Relaxed surfaces of SiCuLiAs3K3 (P-6)

Miller indices refer to the conventional cell with roughly a = 7.2 Å, c = 5.0 Å. A slab's termination, or an adsorbate's site, needn't be the most stable one. Unless it was free, the lattice is the bulk crystal's, which may come from another functional.

A (10-10) slab (9 As, 3 Cu, 9 K, 3 Li and 3 Si atoms), relaxed in r2SCAN+rVV10 with the first 9 atoms held:
27
Lattice="5.0665 0 0 0 7.1952 0 0 0 32.3225" pbc="T T F"
K 2.533 4.795 14.011
Li 0 0 14.109
As 0 2.503 14.162
K 2.533 1.115 16.237
Si 0 3.598 16.186
As 0 5.898 16.251
As 0 2.391 18.146
Cu 0 0 18.264
K 2.533 4.883 18.311
K 2.533 1.045 7.731
As 0 6.233 7.89
Li 0 3.835 8.166
Si 0 7.138 9.948
As 0 2.264 10.019
K 2.533 4.744 10.036
As 0 5.986 11.942
Cu 0 3.597 12.02
K 2.533 1.282 12.073
K 2.533 1.192 20.25
Li 0 3.611 20.329
As 0 6.1 20.392
As 0 2.24 22.415
K 2.533 4.806 22.435
Si 0 7.139 22.455
Cu 0 3.923 23.934
As 0 6.141 24.494
K 2.533 1.227 24.709

A (0001) slab (18 As, 6 Cu, 18 K, 6 Li and 6 Si atoms), relaxed in r2SCAN+rVV10:
54
Lattice="7.1952 0 0 0 12.4624 0 0 0 30.7596" pbc="T T F"
K 5.844 2.192 7.997
K 2.261 4.433 7.984
K 2.559 11.899 7.997
Li 7.181 8.297 9.918
As 1.083 2.006 10.007
Cu 7.185 4.199 10.226
As 4.79 4.311 10.203
As 4.882 12.379 10.246
Si 7.189 12.4 10.224
Li 3.564 2.088 10.276
Si 3.598 6.312 10.338
As 1.295 6.189 10.442
As 4.705 8.282 10.433
Cu 3.593 10.347 10.431
As 1.196 10.479 10.495
K 6.054 2.197 12.753
K 2.348 4.134 12.837
K 6.097 6.234 12.819
K 5.933 10.301 12.844
K 2.356 8.388 12.893
K 2.508 12.42 12.856
Si 0.019 0.009 15.349
As 1.11 2.038 15.301
Li 3.62 2.088 15.332
As 4.828 4.285 15.33
As 4.915 12.403 15.332
Cu 0.019 4.164 15.35
As 1.317 6.172 15.428
Si 3.617 6.241 15.411
Li 0.022 8.319 15.427
Cu 3.616 10.396 15.409
As 1.23 10.516 15.429
As 4.708 8.269 15.459
K 2.499 0.003 17.94
K 5.953 2.157 17.867
K 2.336 4.069 17.916
K 6.106 6.189 17.904
K 5.946 10.365 17.923
K 2.456 8.428 18.007
As 1.107 2.051 20.326
Cu 7.19 4.116 20.328
As 4.794 4.248 20.265
As 4.893 12.42 20.318
Si 0.001 0.081 20.422
As 1.285 6.148 20.514
Si 3.592 6.169 20.536
Li 7.162 8.32 20.483
Cu 3.587 10.43 20.533
As 1.193 10.542 20.556
Li 3.583 2.066 20.842
As 4.68 8.237 20.753
K 6.156 5.668 22.763
K 2.246 8.423 22.763
K 5.859 10.664 22.776

A (10-11) slab (9 As, 3 Cu, 9 K, 3 Li and 3 Si atoms), relaxed in r2SCAN+rVV10 with the first 9 atoms held:
27
Lattice="7.1952 0 0 3.5976 8.0311 0 0 0 26.7299" pbc="T T F"
Li 3.598 4.808 11.711
As 8.289 4.767 11.744
K 9.508 7.981 12.396
Si 7.195 3.196 13.021
As 4.895 3.146 13.062
K 5.998 6.482 13.615
Cu 3.598 1.585 14.332
As 1.206 1.676 14.258
K 2.483 4.755 15.019
As 1.014 1.696 8.043
Li 6.224 7.804 8.249
K 9.324 4.893 8.318
Si 7.168 0.052 9.114
As 4.879 -0.001 9.287
K 5.844 3.244 9.597
As 4.785 6.405 10.203
Cu 7.162 6.392 10.411
K 2.478 1.592 11.065
Li 10.781 8.028 15.668
As 4.693 0.018 15.875
K 5.94 3.233 16.265
Si 7.246 6.371 17.088
As 4.951 6.458 17.102
K 2.302 1.7 17.423
Cu 3.297 5.133 17.927
As 8.271 4.713 18.323
K 9.609 7.761 19.095

A (10-12) slab (15 As, 5 Cu, 15 K, 5 Li and 5 Si atoms), relaxed in r2SCAN+rVV10 with the first 15 atoms held:
45
Lattice="7.1952 0 0 0 13.453 0 0 0 26.5665" pbc="T T F"
K 2.313 4.758 11.746
Cu 3.598 11.529 11.728
As 1.206 11.637 11.684
K 5.998 2.969 12.474
Li 0 9.605 12.51
As 4.692 9.556 12.53
K 2.483 0.907 13.312
As 1.297 7.621 13.317
Si 3.598 7.681 13.293
As 4.804 5.865 14.031
Cu 0 5.756 14.075
K 5.91 12.439 14.093
K 2.4 10.65 14.82
As 1.094 3.784 14.877
Li 3.598 3.832 14.857
K 6.107 1.641 7.736
Li 6.292 5.949 7.778
As 4.607 7.799 8.04
Si 3.587 5.889 8.616
As 1.326 5.815 8.835
K 2.511 12.543 8.794
As 4.852 4.05 9.316
Cu 0.058 3.943 9.434
K 5.89 10.32 9.534
Li 3.593 2.033 9.993
As 1.086 1.87 10.136
K 2.318 8.635 10.186
As 4.882 13.36 10.802
Si 7.193 13.443 10.866
K 6.085 6.707 10.999
K 6.071 8.653 15.564
Si 7.19 1.928 15.733
As 4.883 1.895 15.873
K 2.358 6.727 16.412
As 1.19 0.106 16.456
Cu 3.581 13.374 16.493
K 6 5.106 17.048
As 4.727 11.38 17.105
Li 0.041 11.425 17.322
K 2.5 2.751 17.845
As 1.411 9.505 17.796
Si 3.664 9.512 17.993
Cu 6.878 8.239 18.527
As 4.692 7.596 18.661
K 5.904 0.326 18.761
